Relaxed surfaces of TeRh2 (Fm-3m)

Miller indices refer to the conventional cell with roughly a = 6.0 Å. A slab's termination, or an adsorbate's site, needn't be the most stable one. Unless it was free, the lattice is the bulk crystal's, which may come from another functional.

A (211) slab (40 Rh and 20 Te atoms), relaxed in PBEsol:
60
Lattice="8.4485 0 0 4.2243 10.3473 0 0 0 25.3149" pbc="T T F"
Te 6.467 10.181 6.725
Te 10.39 10.185 6.73
Te 4.208 3.262 7.834
Rh 5.448 8.112 7.785
Rh 11.403 8.11 7.786
Te 8.407 2.824 8.146
Rh 8.43 0.181 8.232
Rh 8.429 9.296 8.168
Rh 4.2 5.756 8.6
Rh 2.637 1.31 8.792
Rh 5.788 1.318 8.801
Rh 2.068 3.878 9.304
Rh 6.324 3.898 9.335
Te 6.468 6.573 9.473
Te 10.383 6.569 9.471
Rh 6.268 9.282 9.919
Rh 10.584 9.278 9.916
Rh 8.431 5.18 10.42
Te 4.198 0.092 10.684
Rh 8.413 2.539 10.737
Rh 4.203 2.653 10.73
Rh 4.204 7.621 10.728
Te 12.652 10.325 10.848
Rh 8.425 7.827 10.892
Te 2.09 3.522 11.919
Rh 6.303 0.915 12.048
Te 6.305 3.504 11.962
Rh 6.37 6.085 12.035
Rh 10.485 6.106 12.04
Rh 2.092 0.923 12.066
Rh 4.192 4.37 13.21
Rh 8.427 4.4 13.208
Te 4.212 6.952 13.161
Rh 4.213 9.512 13.244
Rh 8.41 9.606 13.189
Te 8.419 7.022 13.295
Rh 2.091 2.753 14.381
Rh 6.306 2.763 14.417
Te 2.096 0.083 14.526
Te 6.3 0.071 14.468
Rh 6.295 7.882 14.532
Rh 10.564 7.854 14.509
Rh 4.232 1.087 15.423
Rh 8.388 1.08 15.388
Rh 4.241 6.228 15.58
Te 4.13 3.661 15.737
Te 8.499 3.664 15.72
Rh 8.374 6.248 15.669
Rh 4.313 8.847 16.39
Rh 8.244 8.87 16.425
Rh 2.093 4.854 16.607
Rh 6.314 4.533 16.679
Te 10.513 7.448 17.029
Rh 2.064 0.52 17.076
Te 6.276 7.123 17.074
Rh 10.517 10.314 17.135
Rh 5.067 2.235 17.63
Rh 7.558 2.221 17.598
Te 4.086 0.02 18.573
Te 4.272 10.343 18.56

A (210) slab (40 Rh and 20 Te atoms), relaxed in PBEsol:
60
Lattice="5.974 0 0 0 13.3583 0 0 0 27.6983" pbc="T T F"
Te 0 4.34 7.773
Te 2.987 11.019 7.773
Rh 1.44 2.331 8.587
Rh 4.534 2.329 8.588
Rh 1.547 9.01 8.587
Rh 4.427 9.008 8.588
Rh 2.985 0.115 8.744
Rh 0.002 6.794 8.744
Te 0.002 0.21 8.972
Te 2.985 6.889 8.972
Rh 1.53 4.837 9.905
Rh 4.443 4.838 9.903
Rh 1.457 11.516 9.905
Rh 4.518 11.517 9.903
Te 2.987 2.78 10.506
Te 0 9.459 10.506
Rh 1.517 0.697 11.106
Rh 4.457 0.697 11.105
Rh 1.47 7.376 11.106
Rh 4.504 7.376 11.105
Te 5.973 5.355 11.872
Te 2.988 12.034 11.872
Rh 1.514 3.363 12.556
Rh 4.46 3.363 12.556
Rh 1.473 10.042 12.556
Rh 4.501 10.042 12.556
Te 0 1.335 13.094
Te 2.987 8.014 13.094
Rh 1.514 6.011 13.849
Rh 4.46 6.011 13.849
Rh 1.473 12.69 13.849
Rh 4.501 12.69 13.849
Te 2.987 4.008 14.604
Te 0 10.687 14.604
Rh 1.473 1.981 15.143
Rh 4.501 1.981 15.143
Rh 1.514 8.66 15.143
Rh 4.46 8.66 15.143
Te 0.001 6.668 15.826
Te 2.986 13.347 15.826
Rh 1.47 4.646 16.594
Rh 4.504 4.647 16.593
Rh 1.517 11.326 16.594
Rh 4.457 11.326 16.593
Te 0 2.563 17.192
Te 2.987 9.242 17.192
Rh 1.456 0.505 17.795
Rh 4.517 0.506 17.793
Rh 1.531 7.184 17.795
Rh 4.444 7.185 17.793
Te 2.989 5.133 18.726
Te 5.972 11.812 18.726
Rh 5.972 5.228 18.954
Rh 2.989 11.908 18.954
Rh 1.547 3.014 19.11
Rh 4.427 3.012 19.111
Rh 1.44 9.693 19.11
Rh 4.534 9.692 19.111
Te 2.987 1.004 19.925
Te 0 7.683 19.925

A (111) slab (10 Rh and 5 Te atoms), relaxed in PBEsol:
15
Lattice="4.2243 0 0 -2.1121 3.6583 0 0 0 29.8609" pbc="T T F"
Rh 2.112 1.219 7.532
Te 0 0 7.96
Rh 0 2.439 8.949
Rh 0 0 10.584
Te 0 2.439 11.476
Rh 2.112 1.219 12.357
Rh 0 2.439 14.077
Te 2.112 1.219 14.93
Rh 0 0 15.784
Rh 2.112 1.219 17.504
Te 0 0 18.385
Rh 0 2.439 19.277
Rh 0 0 20.912
Te 0 2.439 21.901
Rh 2.112 1.219 22.329

A (331) slab (40 Rh and 20 Te atoms), relaxed in PBEsol with the first 22 atoms held:
60
Lattice="8.4485 0 0 2.1121 9.2066 0 0 0 28.0453" pbc="T T F"
Te 4.224 0.969 11.624
Te 8.449 0.969 11.624
Rh 4.224 8.722 11.967
Rh 8.449 8.722 11.967
Rh 4.224 5.815 12.652
Rh 8.449 5.815 12.652
Te 2.112 4.361 12.995
Te 6.336 4.361 12.995
Rh 4.224 2.907 13.337
Rh 8.449 2.907 13.337
Rh 0 0 14.023
Rh 4.224 0 14.023
Te 4.224 7.753 14.365
Te 8.449 7.753 14.365
Rh 2.112 6.299 14.708
Rh 6.336 6.299 14.708
Rh 2.112 3.392 15.393
Rh 6.336 3.392 15.393
Te 4.224 1.938 15.736
Te 8.449 1.938 15.736
Rh 2.112 0.485 16.078
Rh 6.336 0.485 16.078
Te 2.125 8.931 7.449
Te 6.337 8.939 7.428
Rh 2.119 1.106 7.556
Rh 4.233 7.577 7.988
Te 2.138 3.328 8.729
Te 6.326 3.261 8.759
Rh 4.237 4.713 8.782
Rh 6.334 0.076 8.876
Rh 8.453 4.59 9.014
Rh 4.238 1.825 9.234
Rh 8.442 1.789 9.238
Rh 2.2 8.198 10.008
Rh 6.239 8.219 9.996
Te 8.439 6.85 10.102
Te 4.229 6.699 10.298
Rh 2.099 5.301 10.644
Rh 6.349 5.28 10.631
Rh 6.339 2.422 11.229
Rh 2.109 2.456 11.226
Rh 4.227 6.781 16.724
Rh 8.443 6.858 16.774
Te 2.087 5.316 17.112
Te 6.357 5.314 17.118
Rh 4.219 3.835 17.461
Rh 8.449 3.814 17.49
Rh 4.238 1.049 18.01
Rh 8.437 1.077 18.053
Rh 2.15 7.507 18.468
Rh 6.297 7.508 18.483
Te 8.451 8.89 18.69
Te 4.224 8.958 18.72
Rh 2.179 2.451 18.934
Rh 6.277 2.464 18.896
Rh 4.221 5.957 19.322
Rh 1.679 5.048 19.537
Rh 6.763 5.049 19.542
Te 4.236 3.553 20.143
Te 8.445 3.137 20.231

A (100) slab (40 Rh and 20 Te atoms), relaxed in PBEsol with the first 24 atoms held:
60
Lattice="8.4485 0 0 0 8.4485 0 0 0 27.7815" pbc="T T F"
Rh 2.112 0 11.651
Rh 6.336 0 11.651
Rh 0 2.112 11.651
Rh 4.224 2.112 11.651
Rh 2.112 4.224 11.651
Rh 6.336 4.224 11.651
Rh 0 6.336 11.651
Rh 4.224 6.336 11.651
Te 0 0 13.144
Te 4.224 0 13.144
Te 0 4.224 13.144
Te 4.224 4.224 13.144
Rh 2.112 0 14.638
Rh 6.336 0 14.638
Rh 0 2.112 14.638
Rh 4.224 2.112 14.638
Rh 2.112 4.224 14.638
Rh 6.336 4.224 14.638
Rh 0 6.336 14.638
Rh 4.224 6.336 14.638
Te 2.112 2.112 16.131
Te 6.336 2.112 16.131
Te 2.112 6.336 16.131
Te 6.336 6.336 16.131
Te 0.002 4.223 7.093
Te 4.223 4.226 7.069
Te 0.001 8.443 7.074
Te 4.225 8.446 7.099
Rh 0.001 2.106 8.615
Rh 4.224 2.119 8.616
Rh 2.118 4.224 8.619
Rh 6.332 4.224 8.612
Rh 0.001 6.338 8.623
Rh 4.224 6.328 8.623
Rh 2.106 8.447 8.622
Rh 6.343 8.447 8.622
Te 2.111 2.112 10.116
Te 6.337 2.115 10.115
Te 2.112 6.335 10.118
Te 6.337 6.333 10.117
Rh 0.079 4.274 16.593
Rh 0.057 6.849 17.45
Rh 4.169 6.845 17.379
Rh 2.057 0.141 17.616
Rh 6.32 8.425 17.602
Rh 4.271 1.877 17.732
Rh 2.701 4.239 17.716
Rh 8.331 1.844 17.752
Rh 6.351 3.83 18.218
Te 0.42 4.235 19.209
Rh 2.05 6.455 19.201
Rh 6.998 6.158 19.335
Rh 1.973 2.054 19.443
Rh 4.582 5.448 19.366
Rh 4.226 8.224 19.521
Rh 0.013 8.405 19.529
Rh 6.295 1.609 19.591
Te 4.243 3.097 20.111
Te 6.314 7.917 21.038
Te 2.118 8.366 20.976
